Relaxed structures from a DFT study of an ordered monolayer of the sulfonic acid C4H10O3S (R-SO3H → RSO3* + ½ H2, R = butyl) on bare Mo(110)

They can include metastable forms, forms that only their symmetry keeps from distorting, and reference structures, such as a clean host or a free molecule. Many lattices were held, and may come from another functional. Learned potentials proposed many of the starting structures, and made any amorphous part.

A slab (4 C, 9 H, 12 Mo, 3 O and 1 S atoms), relaxed in rev-vdW-DF2 with the first 6 atoms held:
29
Lattice="0.9076 5.1342 0 -3.6304 2.5671 0 0 0 36" pbc="T T F"
Mo -1.815 1.284 1
Mo -2.723 3.851 1
Mo 0 3.851 1
Mo 0 0 3.223
Mo -0.908 2.567 3.223
Mo -1.815 5.134 3.223
Mo -1.813 1.285 5.442
Mo -2.724 3.85 5.443
Mo 0.001 3.85 5.459
Mo -0.91 2.576 7.624
Mo -1.801 5.123 7.6
Mo 0.899 5.131 7.625
O -0.726 2.8 9.847
O 0.733 4.88 9.837
O -1.909 5.202 9.847
S 0.554 3.455 10.231
C 0.52 3.49 12.015
H -2.812 2.694 12.203
H -0.442 3.964 12.273
H -3.15 5 12.327
H -0.98 6.33 12.281
C -1.923 6.803 12.615
C -2 6.84 14.145
H -1.759 3.536 14.416
H 0.663 4.714 14.45
H -0.785 2.054 14.521
H -2.004 5.808 14.542
C -1.763 2.494 14.777
H -1.843 2.52 15.874

A slab (4 C, 9 H, 12 Mo, 3 O and 1 S atoms), relaxed in rev-vdW-DF2 with the first 6 atoms held:
29
Lattice="0.9076 5.1342 0 -3.6304 2.5671 0 0 0 36" pbc="T T F"
Mo -1.815 1.284 1
Mo -2.723 3.851 1
Mo 0 3.851 1
Mo 0 0 3.223
Mo -0.908 2.567 3.223
Mo -1.815 5.134 3.223
Mo -2.716 3.861 5.446
Mo -0.915 6.406 5.441
Mo 0.002 3.853 5.466
Mo -0.88 2.559 7.545
Mo 0.881 5.142 7.56
Mo -1.811 5.137 7.734
O -1.225 3.663 9.528
O -2.413 6.617 9.58
S 0.005 3.677 10.418
H -0.319 5.911 11.041
O 0.192 2.436 11.134
C -0.261 4.969 11.606
H -1.258 4.736 12.017
H -2.748 2.699 12.2
C 0.832 4.988 12.672
H -2.676 6.543 13.096
H -0.593 1.833 13.36
C -0.408 0.839 13.797
H -0.442 5.663 14.287
H -1.972 3.803 14.37
C -2.923 3.497 14.838
H -2.751 2.525 15.328
H -3.165 4.232 15.622

A slab (4 C, 9 H, 12 Mo, 3 O and 1 S atoms), relaxed in rev-vdW-DF2 with the first 6 atoms held:
29
Lattice="0.9076 5.1342 0 -3.6304 2.5671 0 0 0 36" pbc="T T F"
Mo -1.815 1.284 1
Mo -2.723 3.851 1
Mo 0 3.851 1
Mo 0 0 3.223
Mo -0.908 2.567 3.223
Mo -1.815 5.134 3.223
Mo -0.002 3.85 5.441
Mo -2.721 3.852 5.443
Mo -0.909 6.418 5.458
Mo -0.014 0.013 7.601
Mo -0.908 2.555 7.622
Mo -1.807 5.14 7.628
O -1.089 2.324 9.826
O -3.53 2.52 9.843
O -1.664 5.398 9.858
S -2.371 1.69 10.237
C -2.34 1.694 12.035
H -1.509 3.684 12.119
H -1.18 5.799 12.334
H -2.474 7.031 12.332
H -0.334 2.393 12.375
C -1.364 2.71 12.62
C -1.54 2.85 14.136
H -2.544 3.262 14.35
H -0.461 4.737 14.322
H -1.518 1.851 14.609
H 0.535 3.299 14.635
C -0.469 3.731 14.775
H -0.633 3.855 15.857

A slab (8 C, 18 H, 28 Mo, 6 O and 2 S atoms), relaxed in rev-vdW-DF2 with the first 14 atoms held:
62
Lattice="-9.076 2.5671 0 -0.9076 -5.1342 0 0 0 36" pbc="T T F"
Mo -2.723 -3.851 1
Mo -9.076 -1.284 1
Mo -6.353 -1.284 1
Mo -3.63 -1.284 1
Mo -0.908 -1.284 1
Mo -7.261 1.283 1
Mo -4.538 1.284 1
Mo -7.261 -2.567 3.223
Mo -4.538 -2.567 3.223
Mo -1.815 -2.567 3.223
Mo -8.168 0 3.223
Mo -5.446 0 3.223
Mo -2.723 0 3.223
Mo 0 0 3.223
Mo -5.442 -3.848 5.453
Mo -2.718 -3.848 5.453
Mo -9.063 -1.298 5.46
Mo -6.353 -1.285 5.465
Mo -3.643 -1.267 5.461
Mo -0.913 -1.286 5.453
Mo -7.263 1.281 5.454
Mo -1.813 -2.563 7.536
Mo -0.913 -5.116 7.638
Mo -7.223 -2.589 7.633
Mo -4.505 -2.572 7.635
Mo -8.196 0.002 7.629
Mo -5.482 0.015 7.63
Mo -2.721 -0.014 7.643
O -5.36 -0.111 9.845
O -7.366 -2.479 9.888
O -9.835 -2.267 9.881
O -4.288 -2.343 9.881
O -2.888 -0.271 9.896
O -8.393 -0.222 9.857
S -8.535 -1.649 10.264
S -4.182 -0.909 10.266
C -8.545 -1.599 12.047
C -4.252 -0.906 12.049
H -0.546 -2.3 12.134
H -5.182 1.037 12.09
H -1.568 -3.74 12.303
H -5.127 -1.535 12.285
H -7.553 -1.201 12.323
H -8.614 -2.65 12.377
H -3.344 -1.429 12.389
H -4.36 -4.074 12.461
C -0.598 -3.302 12.6
C -4.387 0.497 12.637
C -9.585 -0.612 14.124
C -4.719 0.446 14.132
H -6.659 -2.77 14.239
H -1.554 -1.272 14.294
H -5.633 -0.16 14.278
H -8.594 -0.202 14.4
H -2.606 -2.7 14.466
H -9.635 -1.619 14.579
C -5.837 -3.304 14.744
H -4.932 -2.683 14.651
C -1.609 -2.295 14.707
H -3.915 -0.082 14.677
H -6.088 -3.368 15.814
H -1.535 -2.221 15.803

A slab (8 C, 18 H, 28 Mo, 6 O and 2 S atoms), relaxed in rev-vdW-DF2 with the first 14 atoms held:
62
Lattice="-9.076 2.5671 0 -0.9076 -5.1342 0 0 0 36" pbc="T T F"
Mo -2.723 -3.851 1
Mo -9.076 -1.284 1
Mo -6.353 -1.284 1
Mo -3.63 -1.284 1
Mo -0.908 -1.284 1
Mo -7.261 1.283 1
Mo -4.538 1.284 1
Mo -7.261 -2.567 3.223
Mo -4.538 -2.567 3.223
Mo -1.815 -2.567 3.223
Mo -8.168 0 3.223
Mo -5.446 0 3.223
Mo -2.723 0 3.223
Mo 0 0 3.223
Mo -7.255 1.273 5.441
Mo -5.452 -3.83 5.458
Mo -2.736 -3.846 5.453
Mo -9.065 -1.295 5.451
Mo -6.342 -1.284 5.475
Mo -3.635 -1.275 5.469
Mo -0.902 -1.292 5.453
Mo -7.266 -2.559 7.636
Mo -1.831 -2.541 7.607
Mo -8.193 -0.036 7.591
Mo -5.481 0.013 7.64
Mo -2.738 0.003 7.567
Mo -0.023 -0.026 7.577
Mo -4.458 -2.61 7.693
O -9.44 -0.047 9.46
O -7.174 -2.187 9.825
O -5.632 -0.213 9.84
O -0.408 -0.179 9.842
O -4.735 -2.502 9.956
S -5.882 -1.613 10.296
S -0.305 -1.502 10.514
H -2.59 -2.007 10.727
O -8.244 0.915 11.395
C -1.796 -1.783 11.461
H -1.134 -3.786 11.926
H -2.032 -0.827 11.955
C -6.03 -1.497 12.064
H -7.412 -3.135 12.193
H -6.759 -0.68 12.2
H -3.549 -3.763 12.416
H -5.043 -1.157 12.421
C -1.566 -2.92 12.458
H -5.742 -3.583 12.572
C -6.502 -2.794 12.71
C -2.853 -3.345 13.166
H -0.817 -2.598 13.203
H -3.357 -2.457 13.594
H -1.11 -0.093 13.901
C -6.799 -2.596 14.198
C -2.581 -4.357 14.28
H -7.543 -1.787 14.311
H -7.333 0.914 14.336
H -5.89 -2.253 14.727
H -2.606 0.407 14.735
H -5.678 0.45 14.791
C -6.421 1.261 14.849
H -1.973 -3.905 15.08
H -6.665 1.417 15.91

A slab (8 C, 18 H, 28 Mo, 6 O and 2 S atoms), relaxed in rev-vdW-DF2 with the first 14 atoms held:
62
Lattice="-9.076 2.5671 0 -0.9076 -5.1342 0 0 0 36" pbc="T T F"
Mo -2.723 -3.851 1
Mo -9.076 -1.284 1
Mo -6.353 -1.284 1
Mo -3.63 -1.284 1
Mo -0.908 -1.284 1
Mo -7.261 1.283 1
Mo -4.538 1.284 1
Mo -7.261 -2.567 3.223
Mo -4.538 -2.567 3.223
Mo -1.815 -2.567 3.223
Mo -8.168 0 3.223
Mo -5.446 0 3.223
Mo -2.723 0 3.223
Mo 0 0 3.223
Mo -7.255 1.273 5.441
Mo -5.452 -3.83 5.457
Mo -2.735 -3.845 5.454
Mo -9.066 -1.295 5.451
Mo -6.342 -1.284 5.474
Mo -3.635 -1.276 5.47
Mo -0.903 -1.292 5.454
Mo -7.258 -2.554 7.632
Mo -1.824 -2.536 7.61
Mo -8.189 -0.031 7.59
Mo -5.477 0.019 7.64
Mo -2.735 0.008 7.566
Mo -0.021 -0.019 7.579
Mo -4.455 -2.606 7.694
O -9.426 -0.031 9.464
O -7.162 -2.171 9.81
O -5.62 -0.196 9.848
O -0.349 -0.161 9.843
O -4.724 -2.487 9.959
S -5.873 -1.598 10.294
S -0.281 -1.486 10.516
H -2.576 -1.95 10.708
C -1.786 -1.733 11.449
O -8.233 0.911 11.41
H -1.151 -3.738 11.945
H -2.012 -0.768 11.931
C -6.036 -1.488 12.06
H -7.41 -3.132 12.204
H -6.779 -0.684 12.193
H -3.578 -3.682 12.354
H -5.057 -1.131 12.425
H -5.73 -3.58 12.532
C -1.59 -2.865 12.46
C -6.487 -2.795 12.701
C -2.903 -3.271 13.127
H -0.858 -2.545 13.223
H -3.408 -2.375 13.533
H -1.216 -0.027 13.907
C -6.74 -2.617 14.2
C -2.69 -4.282 14.256
H -7.489 -1.816 14.345
H -7.259 0.882 14.374
H -5.818 -2.272 14.703
H -2.74 0.498 14.67
H -5.584 0.422 14.759
C -6.329 1.229 14.854
H -2.114 -3.832 15.081
H -6.531 1.372 15.927

A slab (4 C, 9 H, 16 Mo, 3 O and 1 S atoms), relaxed in rev-vdW-DF2 with the first 8 atoms held:
33
Lattice="-5.4456 0 0 -0.9076 -5.1342 0 0 0 36" pbc="T T F"
Mo -5.446 -3.851 1
Mo -2.723 -3.851 1
Mo -3.63 -1.284 1
Mo -0.908 -1.284 1
Mo -4.538 -2.567 3.223
Mo -1.815 -2.567 3.223
Mo -2.723 0 3.223
Mo 0 0 3.223
Mo -5.452 -3.857 5.453
Mo -2.737 -3.839 5.451
Mo -3.614 -1.295 5.47
Mo -0.901 -1.287 5.468
Mo -0.931 -5.121 7.547
Mo -3.655 -5.13 7.64
Mo -1.762 -2.605 7.648
Mo -4.526 -2.551 7.651
O -1.905 -2.502 9.893
O -4.374 -2.274 9.864
O -2.916 -0.244 9.906
S -3.075 -1.675 10.287
H -5.424 -4.348 11.759
C -3.108 -1.75 12.067
H -5.25 -1.562 12.189
H -3.015 -2.827 12.268
H -2.186 -1.251 12.405
C -4.362 -1.166 12.714
C -5.321 -4.771 12.773
H -4.359 -4.402 13.174
H -1.987 -4.605 13.286
C -1.007 -4.288 13.677
H -4.4 -1.563 13.746
H -1.02 -3.191 13.761
H -0.907 -4.7 14.695

A slab (4 C, 9 H, 16 Mo, 3 O and 1 S atoms), relaxed in rev-vdW-DF2 with the first 8 atoms held:
33
Lattice="5.4456 0 0 -1.8152 5.1342 0 0 0 36" pbc="T T F"
Mo 0.908 1.284 1
Mo 3.63 1.284 1
Mo 0 3.851 1
Mo 2.723 3.851 1
Mo 0 0 3.223
Mo 2.723 0 3.223
Mo -0.908 2.567 3.223
Mo 1.815 2.567 3.223
Mo 0.894 1.292 5.423
Mo 3.629 1.28 5.475
Mo 2.739 3.841 5.466
Mo 0.004 3.853 5.474
Mo 2.69 0.023 7.533
Mo -0.846 2.527 7.638
Mo 1.82 2.579 7.659
Mo 3.617 5.124 7.664
O 4.459 2.63 9.879
O 1.991 2.82 9.872
O 3.418 4.874 9.913
S 3.285 3.438 10.283
H 2.449 1.386 12.087
C 3.243 3.392 12.065
H 4.203 1.48 12.324
H 2.326 3.937 12.342
H -1.327 3.97 12.406
C 3.246 1.959 12.595
C 3.03 1.919 14.111
H 0.541 4.979 14.182
H 2.05 2.369 14.351
H 4.093 0.056 14.508
H 3.789 2.55 14.611
C 3.097 0.499 14.672
H 2.897 0.48 15.754

A slab (4 C, 9 H, 16 Mo, 3 O and 1 S atoms), relaxed in rev-vdW-DF2 with the first 8 atoms held:
33
Lattice="-5.4456 0 0 -0.9076 -5.1342 0 0 0 36" pbc="T T F"
Mo -5.446 -3.851 1
Mo -2.723 -3.851 1
Mo -3.63 -1.284 1
Mo -0.908 -1.284 1
Mo -4.538 -2.567 3.223
Mo -1.815 -2.567 3.223
Mo -2.723 0 3.223
Mo 0 0 3.223
Mo -5.43 -3.862 5.467
Mo -2.719 -3.853 5.472
Mo -3.64 -1.267 5.452
Mo -0.915 -1.29 5.453
Mo -1.841 -2.554 7.547
Mo -6.345 -5.115 7.646
Mo -4.558 -2.564 7.627
Mo -2.667 -0.043 7.662
O -4.736 -2.786 9.834
O -6.218 -4.806 9.853
O -3.759 -5.049 9.983
S -4.929 -4.196 10.287
H -0.578 -2.092 11.834
H -1.729 -3.425 11.931
C -5.109 -4.031 12.058
H -5.304 -5.044 12.448
H -4.132 -3.683 12.433
C -0.789 -3.039 12.362
H -1.676 -0.721 13.61
H -2.973 -1.93 13.671
C -0.964 -2.764 13.857
C -1.993 -1.658 14.099
H -5.439 -2.468 14.298
H -1.269 -3.689 14.381
H -2.135 -1.455 15.171
